Relaxed structures: Pmc21 AlGaN2(010) [wurtzite (10-10)] on P2/c MgWO4(010)

3 cells of AlGaN2(010) on 2 of MgWO4(010), with [001] along [001]; the film is strained by −1.1% and −3.6% in the plane and +1.6% along its normal. The learned potential PET-MAD placed the film on the substrate, for up to three pairs of terminations. DFT then relaxed up to 6 Å on each side of the interface, with the rest of the substrate held and the rest of the film rigid, and the same atoms of each slab alone.

The strained slab of Pmc21 AlGaN2(010) [wurtzite (10-10)] alone (24 Al, 24 Ga and 48 N atoms), relaxed in r2SCAN+rVV10:
96
Lattice="0.0375 4.9075 0 -9.316 0 0 0 0 33.6" pbc="T T F"
N -7.391 3.582 6.715
N -4.286 3.582 6.715
N -1.181 3.582 6.715
Ga -7.408 1.795 6.93
Ga -4.303 1.795 6.93
Ga -1.197 1.795 6.93
Al -8.943 4.089 7.53
Al -5.838 4.089 7.53
Al -2.732 4.089 7.53
N -8.962 1.035 7.665
N -5.856 1.035 7.665
N -2.751 1.035 7.665
N -8.945 3.512 9.383
N -5.839 3.512 9.383
N -2.734 3.512 9.383
Al -8.96 1.658 9.475
Al -5.855 1.658 9.475
Al -2.75 1.658 9.475
N -7.409 1.113 10.343
N -4.304 1.113 10.343
N -1.198 1.113 10.343
Ga -7.391 4.088 10.347
Ga -4.285 4.088 10.347
Ga -1.18 4.088 10.347
Ga -7.409 1.645 12.203
Ga -4.304 1.645 12.203
Ga -1.198 1.645 12.203
N -7.391 3.575 12.226
N -4.285 3.575 12.226
N -1.18 3.575 12.226
Al -8.942 4.101 13.129
Al -5.837 4.101 13.129
Al -2.731 4.101 13.129
N -8.963 1.053 13.175
N -5.858 1.053 13.175
N -2.753 1.053 13.175
N -8.944 3.506 14.906
N -5.839 3.506 14.906
N -2.734 3.506 14.906
Al -8.961 1.647 14.952
Al -5.855 1.647 14.952
Al -2.75 1.647 14.952
N -7.41 1.121 15.855
N -4.304 1.121 15.855
N -1.199 1.121 15.855
Ga -7.39 4.099 15.878
Ga -4.285 4.099 15.878
Ga -1.179 4.099 15.878
Ga -7.409 1.645 17.722
Ga -4.304 1.645 17.722
Ga -1.198 1.645 17.722
N -7.391 3.575 17.745
N -4.285 3.575 17.745
N -1.18 3.575 17.745
Al -8.942 4.101 18.649
Al -5.837 4.101 18.649
Al -2.731 4.101 18.649
N -8.963 1.053 18.695
N -5.858 1.053 18.695
N -2.753 1.053 18.695
N -8.944 3.506 20.425
N -5.839 3.506 20.425
N -2.734 3.506 20.425
Al -8.961 1.647 20.471
Al -5.855 1.647 20.471
Al -2.75 1.647 20.471
N -7.41 1.121 21.375
N -4.304 1.121 21.375
N -1.199 1.121 21.375
Ga -7.39 4.099 21.398
Ga -4.285 4.099 21.398
Ga -1.179 4.099 21.398
Ga -7.409 1.633 23.249
Ga -4.304 1.633 23.249
Ga -1.199 1.633 23.249
N -7.391 3.567 23.258
N -4.286 3.567 23.258
N -1.181 3.567 23.258
Al -8.942 4.114 24.12
Al -5.837 4.114 24.12
Al -2.731 4.114 24.12
N -8.963 1.061 24.218
N -5.857 1.061 24.218
N -2.752 1.061 24.218
N -8.943 3.498 25.932
N -5.838 3.498 25.932
N -2.733 3.498 25.932
Al -8.961 1.646 26.062
Al -5.855 1.646 26.062
Al -2.75 1.646 26.062
Ga -7.391 4.264 26.654
Ga -4.285 4.264 26.654
Ga -1.18 4.264 26.654
N -7.41 1.144 26.883
N -4.305 1.144 26.883
N -1.199 1.144 26.883
